Relaxed surfaces of Nb3Te2 (I4/mmm)

Miller indices refer to the conventional cell with roughly a = 3.5 Å, c = 18.9 Å. A slab's termination, or an adsorbate's site, needn't be the most stable one. Unless it was free, the lattice is the bulk crystal's, which may come from another functional.

A (001) slab (3 Nb and 2 Te atoms), relaxed in RPBE:
5
Lattice="3.5066 0 0 0 3.5066 0 0 0 20.8047" pbc="T T F"
Te 0 0 7.365
Nb 1.753 1.753 8.888
Nb 0 0 10.402
Nb 1.753 1.753 11.916
Te 0 0 13.439

A (001) slab with H added as an adsorbate (1 H, 12 Nb and 8 Te atoms), relaxed in RPBE with the first 12 atoms held:
21
Lattice="7.0131 0 0 0 7.0131 0 0 0 20.8047" pbc="T T F"
Te 0 0 6.115
Te 3.507 0 6.115
Te 0 3.507 6.115
Te 3.507 3.507 6.115
Nb 1.753 1.753 7.638
Nb 5.26 1.753 7.638
Nb 1.753 5.26 7.638
Nb 5.26 5.26 7.638
Nb 0 0 9.152
Nb 3.507 0 9.152
Nb 0 3.507 9.152
Nb 3.507 3.507 9.152
H 0 1.753 9.901
Nb 1.793 1.753 10.687
Nb 5.22 1.753 10.687
Nb 1.758 5.26 10.662
Nb 5.256 5.26 10.662
Te 0 3.528 12.218
Te 3.507 3.518 12.211
Te 0 6.992 12.218
Te 3.507 7.001 12.211

A (001) slab with H added as an adsorbate (1 H, 12 Nb and 8 Te atoms), relaxed in RPBE with the first 12 atoms held:
21
Lattice="7.0131 0 0 0 7.0131 0 0 0 20.8047" pbc="T T F"
Te 0 0 6.115
Te 3.507 0 6.115
Te 0 3.507 6.115
Te 3.507 3.507 6.115
Nb 1.753 1.753 7.638
Nb 5.26 1.753 7.638
Nb 1.753 5.26 7.638
Nb 5.26 5.26 7.638
Nb 0 0 9.152
Nb 3.507 0 9.152
Nb 0 3.507 9.152
Nb 3.507 3.507 9.152
Nb 5.26 5.26 10.611
Nb 5.26 1.753 10.693
Nb 1.753 5.26 10.693
Nb 1.753 1.753 10.825
Te 3.541 3.541 12.183
Te 6.979 3.54 12.183
Te 3.54 6.979 12.183
Te 6.979 6.979 12.183
H 1.753 1.753 12.639

A (001) slab with N added as an adsorbate (1 N, 12 Nb and 8 Te atoms), relaxed in RPBE with the first 12 atoms held:
21
Lattice="7.0131 0 0 0 7.0131 0 0 0 20.8047" pbc="T T F"
Te 0 0 6.115
Te 3.507 0 6.115
Te 0 3.507 6.115
Te 3.507 3.507 6.115
Nb 1.753 1.753 7.638
Nb 5.26 1.753 7.638
Nb 1.753 5.26 7.638
Nb 5.26 5.26 7.638
Nb 0 0 9.152
Nb 3.507 0 9.152
Nb 0 3.507 9.152
Nb 3.507 3.507 9.152
N 1.753 0 10.149
Nb 5.26 1.697 10.7
Nb 5.26 5.316 10.7
Nb 1.753 1.863 10.803
Nb 1.753 5.15 10.803
Te 3.58 3.507 12.267
Te 6.94 3.507 12.267
Te 3.609 0 12.458
Te 6.911 0 12.458

A (001) slab with H added as an adsorbate (1 H, 6 Nb and 4 Te atoms), relaxed in RPBE with the first 6 atoms held:
11
Lattice="3.5066 3.5066 0 -3.5066 3.5066 0 0 0 20.8047" pbc="T T F"
Te 0 0 6.115
Te 0 3.507 6.115
Nb -1.753 1.753 7.638
Nb 1.753 1.753 7.638
Nb 0 0 9.152
Nb 0 3.507 9.152
H -1.753 3.507 9.906
Nb 1.753 1.786 10.7
Nb 1.753 5.227 10.7
Te 0.013 3.507 12.254
Te 3.493 3.507 12.254

A (001) slab with H added as an adsorbate (1 H, 6 Nb and 4 Te atoms), relaxed in RPBE with the first 6 atoms held:
11
Lattice="3.5066 3.5066 0 -3.5066 3.5066 0 0 0 20.8047" pbc="T T F"
Te 0 0 6.115
Te 0 3.507 6.115
Nb -1.753 1.753 7.638
Nb 1.753 1.753 7.638
Nb 0 0 9.152
Nb 0 3.507 9.152
Nb 1.753 5.259 10.695
Nb 1.755 1.755 10.772
Te 0.002 0.002 12.182
Te -0.001 3.505 12.182
H 1.751 1.751 12.594

A (001) slab with OH added as an adsorbate (1 H, 6 Nb, 1 O and 4 Te atoms), relaxed in RPBE with the first 6 atoms held:
12
Lattice="3.5066 3.5066 0 -3.5066 3.5066 0 0 0 20.8047" pbc="T T F"
Te 0 0 6.115
Te 0 3.507 6.115
Nb -1.753 1.753 7.638
Nb 1.753 1.753 7.638
Nb 0 0 9.152
Nb 0 3.507 9.152
Nb -1.752 1.752 10.711
Nb 1.745 1.76 10.813
Te -0.005 3.512 12.127
Te -3.498 3.498 12.194
O -1.652 5.126 13.418
H 1.351 2.235 13.983

A (001) slab with OH added as an adsorbate (1 H, 6 Nb, 1 O and 4 Te atoms), relaxed in RPBE with the first 6 atoms held:
12
Lattice="3.5066 3.5066 0 -3.5066 3.5066 0 0 0 20.8047" pbc="T T F"
Te 0 0 6.115
Te 0 3.507 6.115
Nb -1.753 1.753 7.638
Nb 1.753 1.753 7.638
Nb 0 0 9.152
Nb 0 3.507 9.152
Nb 1.734 1.734 10.688
Nb 1.75 5.256 10.713
Te 0.013 3.52 12.187
Te 0.05 0.05 12.299
O 0.734 0.734 14.268
H 0.234 0.234 14.941

A (001) slab with S added as an adsorbate (12 Nb, 1 S and 8 Te atoms), relaxed in RPBE with the first 12 atoms held:
21
Lattice="7.0131 0 0 0 7.0131 0 0 0 20.8047" pbc="T T F"
Te 0 0 6.115
Te 3.507 0 6.115
Te 0 3.507 6.115
Te 3.507 3.507 6.115
Nb 1.753 1.753 7.638
Nb 5.26 1.753 7.638
Nb 1.753 5.26 7.638
Nb 5.26 5.26 7.638
Nb 0 0 9.152
Nb 3.507 0 9.152
Nb 0 3.507 9.152
Nb 3.507 3.507 9.152
Nb 5.26 5.26 10.564
Nb 5.26 1.753 10.729
Nb 1.753 5.26 10.729
Nb 1.753 1.753 10.888
Te 3.538 3.538 12.21
Te 6.982 3.538 12.21
Te 3.538 6.982 12.21
Te 6.982 6.982 12.21
S 1.753 1.753 13.682

A (001) slab with S added as an adsorbate (12 Nb, 1 S and 8 Te atoms), relaxed in RPBE with the first 12 atoms held:
21
Lattice="7.0131 0 0 0 7.0131 0 0 0 20.8047" pbc="T T F"
Te 0 0 6.115
Te 3.507 0 6.115
Te 0 3.507 6.115
Te 3.507 3.507 6.115
Nb 1.753 1.753 7.638
Nb 5.26 1.753 7.638
Nb 1.753 5.26 7.638
Nb 5.26 5.26 7.638
Nb 0 0 9.152
Nb 3.507 0 9.152
Nb 0 3.507 9.152
Nb 3.507 3.507 9.152
Nb 1.734 1.734 10.688
Nb 5.279 1.734 10.687
Nb 1.734 5.279 10.687
Nb 5.279 5.279 10.686
Te 3.507 0 12.206
Te 0 3.507 12.206
Te 3.506 3.506 12.193
Te 0 0 12.313
S 7.005 7.005 14.649

A (001) slab with Cl added as an adsorbate (1 Cl, 12 Nb and 8 Te atoms), relaxed in RPBE with the first 12 atoms held:
21
Lattice="7.0131 0 0 0 7.0131 0 0 0 20.8047" pbc="T T F"
Te 0 0 6.115
Te 3.507 0 6.115
Te 0 3.507 6.115
Te 3.507 3.507 6.115
Nb 1.753 1.753 7.638
Nb 5.26 1.753 7.638
Nb 1.753 5.26 7.638
Nb 5.26 5.26 7.638
Nb 0 0 9.152
Nb 3.507 0 9.152
Nb 0 3.507 9.152
Nb 3.507 3.507 9.152
Nb 5.26 1.753 10.699
Nb 1.753 5.26 10.699
Nb 5.26 5.26 10.651
Nb 1.753 1.753 10.773
Te 3.524 3.524 12.188
Te 6.995 3.524 12.188
Te 3.524 6.995 12.188
Te 6.995 6.995 12.188
Cl 1.753 1.753 14.267

A (001) slab with Cl added as an adsorbate (1 Cl, 12 Nb and 8 Te atoms), relaxed in RPBE with the first 12 atoms held:
21
Lattice="7.0131 0 0 0 7.0131 0 0 0 20.8047" pbc="T T F"
Te 0 0 6.115
Te 3.507 0 6.115
Te 0 3.507 6.115
Te 3.507 3.507 6.115
Nb 1.753 1.753 7.638
Nb 5.26 1.753 7.638
Nb 1.753 5.26 7.638
Nb 5.26 5.26 7.638
Nb 0 0 9.152
Nb 3.507 0 9.152
Nb 0 3.507 9.152
Nb 3.507 3.507 9.152
Nb 1.726 1.726 10.692
Nb 5.287 1.726 10.692
Nb 1.726 5.287 10.692
Nb 5.287 5.287 10.692
Te 3.507 0 12.196
Te 0 3.507 12.196
Te 3.507 3.507 12.169
Te 0 0 12.279
Cl 0 0 14.935

A (001) slab with Cl added as an adsorbate (1 Cl, 12 Nb and 8 Te atoms), relaxed in RPBE with the first 12 atoms held:
21
Lattice="7.0131 0 0 0 7.0131 0 0 0 20.8047" pbc="T T F"
Te 0 0 6.115
Te 3.507 0 6.115
Te 0 3.507 6.115
Te 3.507 3.507 6.115
Nb 1.753 1.753 7.638
Nb 5.26 1.753 7.638
Nb 1.753 5.26 7.638
Nb 5.26 5.26 7.638
Nb 0 0 9.152
Nb 3.507 0 9.152
Nb 0 3.507 9.152
Nb 3.507 3.507 9.152
Nb 1.753 1.73 10.7
Nb 5.26 1.731 10.69
Nb 1.753 5.283 10.7
Nb 5.26 5.282 10.69
Te 0.038 0 12.237
Te 3.469 0 12.237
Te 0 3.507 12.184
Te 3.506 3.507 12.184
Cl 1.753 0 14.737

A (001) slab with N added as an adsorbate (1 N, 6 Nb and 4 Te atoms), relaxed in RPBE with the first 6 atoms held:
11
Lattice="3.5066 3.5066 0 -3.5066 3.5066 0 0 0 20.8047" pbc="T T F"
Te 0 0 6.115
Te 0 3.507 6.115
Nb -1.753 1.753 7.638
Nb 1.753 1.753 7.638
Nb 0 0 9.152
Nb 0 3.507 9.152
Nb -1.753 5.258 10.627
Nb 1.753 5.257 10.715
Te -0.001 3.504 12.205
Te 0.001 7.01 12.205
N -1.753 5.253 12.563

A (001) slab with CO added as an adsorbate (1 C, 6 Nb, 1 O and 4 Te atoms), relaxed in RPBE with the first 6 atoms held:
12
Lattice="3.503 3.503 0 -3.503 3.503 0 0 0 20.7979" pbc="T T F"
Te 0 0 6.11
Te 0 3.503 6.11
Nb -1.751 1.751 7.634
Nb 1.751 1.751 7.634
Nb 0 0 9.149
Nb 0 3.503 9.149
Nb -1.752 1.752 10.654
Nb 1.751 1.752 10.654
Te 0 0 12.193
Te 0 3.503 12.192
C -1.757 3.024 16.818
O -1.816 4.031 17.348

A (001) slab with H added as an adsorbate (1 H, 12 Nb and 8 Te atoms), relaxed in RPBE with the first 12 atoms held:
21
Lattice="7.006 0 0 0 7.006 0 0 0 20.7979" pbc="T T F"
Te 0 0 6.11
Te 3.503 0 6.11
Te 0 3.503 6.11
Te 3.503 3.503 6.11
Nb 1.751 1.751 7.634
Nb 5.254 1.751 7.634
Nb 1.751 5.254 7.634
Nb 5.254 5.254 7.634
Nb 0 0 9.149
Nb 3.503 0 9.149
Nb 0 3.503 9.149
Nb 3.503 3.503 9.149
H 0 1.751 9.899
Nb 1.792 1.751 10.684
Nb 5.214 1.751 10.684
Nb 1.755 5.254 10.659
Nb 5.251 5.254 10.659
Te 0 3.524 12.218
Te 3.503 3.515 12.211
Te 0 6.985 12.218
Te 3.503 6.994 12.211

A (001) slab with H added as an adsorbate (1 H, 12 Nb and 8 Te atoms), relaxed in RPBE with the first 12 atoms held:
21
Lattice="7.006 0 0 0 7.006 0 0 0 20.7979" pbc="T T F"
Te 0 0 6.11
Te 3.503 0 6.11
Te 0 3.503 6.11
Te 3.503 3.503 6.11
Nb 1.751 1.751 7.634
Nb 5.254 1.751 7.634
Nb 1.751 5.254 7.634
Nb 5.254 5.254 7.634
Nb 0 0 9.149
Nb 3.503 0 9.149
Nb 0 3.503 9.149
Nb 3.503 3.503 9.149
Nb 5.254 5.254 10.607
Nb 5.254 1.752 10.689
Nb 1.752 5.254 10.689
Nb 1.752 1.752 10.824
Te 3.537 3.537 12.181
Te 6.972 3.538 12.181
Te 3.538 6.972 12.181
Te 6.971 6.971 12.18
H 1.751 1.751 12.638

A (001) slab with N added as an adsorbate (1 N, 12 Nb and 8 Te atoms), relaxed in RPBE with the first 12 atoms held:
21
Lattice="7.006 0 0 0 7.006 0 0 0 20.7979" pbc="T T F"
Te 0 0 6.11
Te 3.503 0 6.11
Te 0 3.503 6.11
Te 3.503 3.503 6.11
Nb 1.751 1.751 7.634
Nb 5.254 1.751 7.634
Nb 1.751 5.254 7.634
Nb 5.254 5.254 7.634
Nb 0 0 9.149
Nb 3.503 0 9.149
Nb 0 3.503 9.149
Nb 3.503 3.503 9.149
N 1.751 0 10.148
Nb 5.254 1.695 10.698
Nb 5.254 5.311 10.698
Nb 1.751 1.863 10.802
Nb 1.751 5.143 10.802
Te 3.577 3.503 12.268
Te 6.932 3.503 12.268
Te 3.604 0 12.459
Te 6.905 0 12.459

A (001) slab with H added as an adsorbate (1 H, 6 Nb and 4 Te atoms), relaxed in RPBE with the first 6 atoms held:
11
Lattice="3.503 3.503 0 -3.503 3.503 0 0 0 20.7979" pbc="T T F"
Te 0 0 6.11
Te 0 3.503 6.11
Nb -1.751 1.751 7.634
Nb 1.751 1.751 7.634
Nb 0 0 9.149
Nb 0 3.503 9.149
H -1.751 3.503 9.905
Nb 1.751 1.785 10.698
Nb 1.751 5.221 10.698
Te 0.012 3.503 12.254
Te 3.491 3.503 12.254

A (001) slab with H added as an adsorbate (1 H, 6 Nb and 4 Te atoms), relaxed in RPBE with the first 6 atoms held:
11
Lattice="3.503 3.503 0 -3.503 3.503 0 0 0 20.7979" pbc="T T F"
Te 0 0 6.11
Te 0 3.503 6.11
Nb -1.751 1.751 7.634
Nb 1.751 1.751 7.634
Nb 0 0 9.149
Nb 0 3.503 9.149
Nb -1.75 1.753 10.692
Nb 1.751 1.751 10.769
Te 0.001 3.504 12.181
Te 3.502 3.502 12.181
H 1.751 1.751 12.591

A (001) slab with OH added as an adsorbate (1 H, 6 Nb, 1 O and 4 Te atoms), relaxed in RPBE with the first 6 atoms held:
12
Lattice="3.503 3.503 0 -3.503 3.503 0 0 0 20.7979" pbc="T T F"
Te 0 0 6.11
Te 0 3.503 6.11
Nb -1.751 1.751 7.634
Nb 1.751 1.751 7.634
Nb 0 0 9.149
Nb 0 3.503 9.149
Nb 1.752 5.253 10.708
Nb 1.744 1.759 10.809
Te -0.006 3.508 12.125
Te -3.494 3.495 12.194
O -1.638 5.133 13.421
H 1.316 2.208 13.983

A (001) slab with S added as an adsorbate (12 Nb, 1 S and 8 Te atoms), relaxed in RPBE with the first 12 atoms held:
21
Lattice="7.006 0 0 0 7.006 0 0 0 20.7979" pbc="T T F"
Te 0 0 6.11
Te 3.503 0 6.11
Te 0 3.503 6.11
Te 3.503 3.503 6.11
Nb 1.751 1.751 7.634
Nb 5.254 1.751 7.634
Nb 1.751 5.254 7.634
Nb 5.254 5.254 7.634
Nb 0 0 9.149
Nb 3.503 0 9.149
Nb 0 3.503 9.149
Nb 3.503 3.503 9.149
Nb 5.254 5.254 10.561
Nb 5.254 1.751 10.726
Nb 1.751 5.254 10.726
Nb 1.751 1.751 10.886
Te 3.534 3.534 12.21
Te 6.975 3.534 12.21
Te 3.534 6.975 12.21
Te 6.975 6.975 12.21
S 1.751 1.751 13.684

A (001) slab with S added as an adsorbate (12 Nb, 1 S and 8 Te atoms), relaxed in RPBE with the first 12 atoms held:
21
Lattice="7.006 0 0 0 7.006 0 0 0 20.7979" pbc="T T F"
Te 0 0 6.11
Te 3.503 0 6.11
Te 0 3.503 6.11
Te 3.503 3.503 6.11
Nb 1.751 1.751 7.634
Nb 5.254 1.751 7.634
Nb 1.751 5.254 7.634
Nb 5.254 5.254 7.634
Nb 0 0 9.149
Nb 3.503 0 9.149
Nb 0 3.503 9.149
Nb 3.503 3.503 9.149
Nb 1.732 1.732 10.685
Nb 5.274 1.732 10.684
Nb 1.732 5.274 10.684
Nb 5.274 5.274 10.684
Te 3.503 0 12.205
Te 0 3.503 12.205
Te 3.503 3.503 12.192
Te 0 0 12.312
S 7.001 7.001 14.649

A (001) slab with Cl added as an adsorbate (1 Cl, 12 Nb and 8 Te atoms), relaxed in RPBE with the first 12 atoms held:
21
Lattice="7.006 0 0 0 7.006 0 0 0 20.7979" pbc="T T F"
Te 0 0 6.11
Te 3.503 0 6.11
Te 0 3.503 6.11
Te 3.503 3.503 6.11
Nb 1.751 1.751 7.634
Nb 5.254 1.751 7.634
Nb 1.751 5.254 7.634
Nb 5.254 5.254 7.634
Nb 0 0 9.149
Nb 3.503 0 9.149
Nb 0 3.503 9.149
Nb 3.503 3.503 9.149
Nb 5.254 5.254 10.648
Nb 5.254 1.751 10.695
Nb 1.751 5.254 10.695
Nb 1.751 1.751 10.767
Te 3.52 3.52 12.187
Te 6.989 3.52 12.187
Te 3.52 6.989 12.187
Te 6.989 6.989 12.187
Cl 1.751 1.751 14.272

A (001) slab with Cl added as an adsorbate (1 Cl, 12 Nb and 8 Te atoms), relaxed in RPBE with the first 12 atoms held:
21
Lattice="7.006 0 0 0 7.006 0 0 0 20.7979" pbc="T T F"
Te 0 0 6.11
Te 3.503 0 6.11
Te 0 3.503 6.11
Te 3.503 3.503 6.11
Nb 1.751 1.751 7.634
Nb 5.254 1.751 7.634
Nb 1.751 5.254 7.634
Nb 5.254 5.254 7.634
Nb 0 0 9.149
Nb 3.503 0 9.149
Nb 0 3.503 9.149
Nb 3.503 3.503 9.149
Nb 1.724 1.724 10.689
Nb 5.281 1.724 10.689
Nb 1.724 5.281 10.689
Nb 5.281 5.281 10.689
Te 3.503 0 12.195
Te 0 3.503 12.195
Te 3.503 3.503 12.168
Te 0 0 12.277
Cl 0 0 14.934

A (001) slab with Cl added as an adsorbate (1 Cl, 12 Nb and 8 Te atoms), relaxed in RPBE with the first 12 atoms held:
21
Lattice="7.006 0 0 0 7.006 0 0 0 20.7979" pbc="T T F"
Te 0 0 6.11
Te 3.503 0 6.11
Te 0 3.503 6.11
Te 3.503 3.503 6.11
Nb 1.751 1.751 7.634
Nb 5.254 1.751 7.634
Nb 1.751 5.254 7.634
Nb 5.254 5.254 7.634
Nb 0 0 9.149
Nb 3.503 0 9.149
Nb 0 3.503 9.149
Nb 3.503 3.503 9.149
Nb 1.751 1.729 10.696
Nb 5.254 1.73 10.686
Nb 1.751 5.277 10.696
Nb 5.254 5.276 10.686
Te 0.037 0 12.235
Te 3.466 0 12.235
Te 0 3.503 12.183
Te 3.503 3.503 12.183
Cl 1.751 0 14.736

A (001) slab (6 Nb and 4 Te atoms), relaxed in r2SCAN+rVV10:
10
Lattice="3.503 0 0 0 3.503 0 0 0 29.9317" pbc="T T F"
Te 0 0 7.377
Nb 1.751 1.751 8.854
Nb 0 0 10.361
Nb 1.751 1.751 11.871
Te 0 0 13.346
Te 1.751 1.751 16.586
Nb 0 0 18.061
Nb 1.751 1.751 19.571
Nb 0 0 21.078
Te 1.751 1.751 22.555
